Relaxed structures: In0.1875Ga0.8125P/Si0.09375Ge0.90625 on In0.125Ga0.875P(110)

Each layer is strained to the substrate's lattice, and an alloy is one quasirandom cell.

Bulk In0.1875Ga0.8125P, strained in its (110) plane (In0.1875Ga0.8125P), relaxed in r2SCAN+rVV10:
{"group": "Pmm2", "cell": {"a": 7.765, "b": 7.833, "c": 10.982}, "sites": [["Ga", "1a", 0, 0, 0.499], ["Ga", "1a", 0, 0, 0.9992], ["Ga", "1c", 0.5, 0, 0.4993], ["Ga", "1c", 0.5, 0, 0.9996], ["Ga", "1d", 0.5, 0.5, 0.0007], ["Ga", "4i", 0.252, 0.2438, 0.2472], ["Ga", "4i", 0.2524, 0.2435, 0.7522], ["In", "1b", 0, 0.5, 0.4994], ["In", "1b", 0, 0.5, 0.9992], ["In", "1d", 0.5, 0.5, 0.4995], ["P", "2e", 0.25, 0, 0.1208], ["P", "2e", 0.2518, 0, 0.623], ["P", "2f", 0.25, 0.5, 0.6414], ["P", "2f", 0.2615, 0.5, 0.1328], ["P", "2g", 0, 0.2361, 0.87], ["P", "2g", 0, 0.2381, 0.3676], ["P", "2h", 0.5, 0.2364, 0.3698], ["P", "2h", 0.5, 0.2481, 0.8779]]}

Bulk Si0.09375Ge0.90625, strained in its (110) plane (29 Ge and 3 Si atoms), relaxed in r2SCAN+rVV10:
32
Lattice="7.7655 0 0 0 10.982 0 0 0 8.0571" pbc="T T T"
Si 0.004 0.039 1.03
Ge 3.88 0.021 1.003
Ge 1.938 4.075 0.982
Ge 5.827 4.098 1.011
Ge 0.005 5.5 1.003
Ge 3.878 5.494 1.006
Ge 1.912 9.623 1.012
Ge 5.855 9.629 1.008
Si 0.002 1.34 2.995
Ge 3.882 1.358 3.021
Ge 1.912 2.734 3.016
Ge 5.855 2.732 3.017
Ge 0.005 6.844 3.021
Ge 3.878 6.847 3.018
Ge 1.939 8.257 3.018
Ge 5.827 8.256 3.018
Ge 0.004 0.044 5.012
Ge 3.879 0.021 5.04
Ge 5.832 4.092 5.031
Ge 0.005 5.5 5.039
Ge 3.877 5.491 5.036
Ge 1.936 9.6 5.032
Ge 5.83 9.607 5.036
Ge 1.932 4.068 5.059
Ge 0 6.849 7.05
Ge 0.025 1.355 7.078
Ge 3.857 1.382 7.05
Si 1.934 2.751 7.054
Ge 5.83 2.755 7.053
Ge 3.883 6.856 7.053
Ge 1.934 8.264 7.055
Ge 5.832 8.265 7.055

A superlattice of the two layers (26 Ga, 58 Ge, 6 In, 32 P and 6 Si atoms), relaxed in r2SCAN:
128
Lattice="7.7655 0 0 0 10.982 0 0 0 31.7796" pbc="T T T"
P 1.94 3.844 1.005
In 0.002 5.426 0.997
In 3.88 5.431 0.975
P 5.734 9.463 1.043
In 0.002 10.935 0.969
Ga 3.874 10.901 1.029
P 5.823 3.868 1.053
P 2.026 9.451 1.051
P 3.883 1.224 3.018
Ga 1.957 2.584 3.014
Ga 5.808 2.588 3.03
Ga 1.955 8.129 3.025
Ga 5.807 8.13 3.015
P 7.764 1.3 3.092
P 0 6.817 3.086
P 3.88 6.791 3.089
P 1.953 4.022 4.913
P 5.811 4.022 4.926
Ga 3.882 5.378 4.945
Ga 7.765 5.382 4.947
P 1.941 9.536 4.924
P 5.823 9.534 4.919
Ga -0.001 10.869 4.944
Ga 3.882 10.866 4.947
P 0 1.304 6.798
Ga 1.958 2.603 6.821
Ga 5.808 2.604 6.828
P 0 6.825 6.808
P 3.882 6.799 6.8
Ga 1.956 8.148 6.83
Ga 5.809 8.147 6.828
P 3.883 1.227 6.878
P 1.94 3.822 8.828
P 5.826 3.824 8.832
P 2.031 9.411 8.831
P 5.735 9.41 8.829
Ga 3.883 10.856 8.841
In 0.001 5.386 8.866
In 3.883 5.383 8.877
In 0 10.879 8.882
P 3.883 1.221 10.81
Ga 1.962 2.603 10.829
Ga 5.804 2.603 10.829
Ga 1.961 8.163 10.834
Ga 5.806 8.163 10.834
P 0.001 6.848 10.914
P 3.883 6.812 10.949
P 0.001 1.312 10.966
P 1.949 4.028 12.717
P 5.818 4.029 12.714
P 1.944 9.535 12.743
P 5.824 9.535 12.744
Ga 0.001 5.379 12.759
Ga 3.883 5.384 12.811
Ga 0.001 10.867 12.825
Ga 3.884 10.872 12.757
P 3.884 1.334 14.632
P 0.001 6.806 14.648
P 0 1.313 14.719
Ga 1.942 2.69 14.665
Ga 5.826 2.691 14.658
P 3.883 6.829 14.685
Ga 1.931 8.183 14.672
Ga 5.836 8.183 14.674
Ge 3.884 0.072 16.615
Ge 1.94 4.147 16.606
Ge 5.827 4.145 16.597
Ge 0 5.57 16.636
Ge 1.898 9.677 16.594
Ge 5.87 9.672 16.6
Si 0 0.117 16.657
Ge 3.884 5.566 16.655
Si 0.002 1.459 18.604
Ge 3.883 1.475 18.615
Ge 5.856 2.856 18.649
Ge 0.003 6.97 18.632
Ge 3.881 6.978 18.634
Ge 1.938 8.391 18.649
Ge 1.911 2.858 18.661
Ge 5.828 8.39 18.662
Ge 3.878 0.142 20.649
Ge 0.005 0.165 20.621
Ge 3.877 5.611 20.646
Ge 1.935 4.182 20.708
Ge 5.83 4.208 20.671
Ge 0.007 5.617 20.65
Ge 1.935 9.719 20.673
Ge 5.831 9.731 20.682
Ge 0.027 1.477 22.683
Ge 3.856 1.498 22.672
Si 1.936 2.871 22.704
Ge 5.829 2.874 22.698
Ge -0.001 6.97 22.663
Ge 3.884 6.98 22.66
Ge 1.933 8.387 22.699
Ge 5.833 8.389 22.701
Ge 3.879 0.142 24.693
Si 0.005 0.165 24.686
Ge 1.938 4.196 24.692
Ge 5.827 4.218 24.717
Ge 0.005 5.62 24.672
Ge 3.878 5.615 24.661
Ge 1.908 9.743 24.722
Ge 5.859 9.75 24.721
Si 0.002 1.469 26.635
Ge 3.881 1.491 26.708
Ge 1.908 2.864 26.741
Ge 5.858 2.86 26.739
Ge 0.004 6.945 26.699
Ge 3.879 6.971 26.659
Ge 1.933 8.37 26.734
Ge 5.832 8.37 26.735
Ge 0.004 0.17 28.624
Ge 3.877 0.152 28.724
Ge 0.007 5.619 28.728
Ge 3.876 5.614 28.656
Ge 1.937 9.736 28.747
Ge 5.827 9.745 28.75
Ge 1.946 4.186 28.81
Ge 5.821 4.212 28.778
Ge 0.034 1.453 30.664
Ge 3.883 6.926 30.672
Ge 7.764 6.962 30.731
Ge 3.844 1.36 30.823
Si 1.962 2.791 30.781
Ge 5.799 2.775 30.766
Ge 1.956 8.346 30.753
Ge 5.807 8.349 30.75
